Relaxed point defects in InLiSn (F-43m)

Each is one defect in a periodic cell, named by the atoms that it adds and removes. Nearby atoms may have rearranged, and its site needn't be the most stable one. Unless it was free, the lattice is the bulk crystal's, which may come from another functional.

One interstitial H atom (HIn4Li4Sn4), relaxed in r2SCAN with the lattice free:
13
Lattice="0 0 -6.829 6.829 0 -6.829 0 -6.829 -6.829" pbc="T T T"
Sn 5.117 -5.133 -15.362
Li 2.729 -6.158 -14.336
In 3.481 -3.354 -13.584
In 6.754 -0.082 -13.584
Sn 1.703 -5.133 -11.947
Sn 5.117 -1.718 -11.947
In 6.754 -3.354 -10.311
In 3.481 -0.082 -10.311
Li 0.677 -6.158 -9.559
Li 2.729 -4.107 -9.559
H 1.703 -5.133 -8.533
Sn 1.703 -1.718 -8.533
Li 0.677 -4.107 -7.507
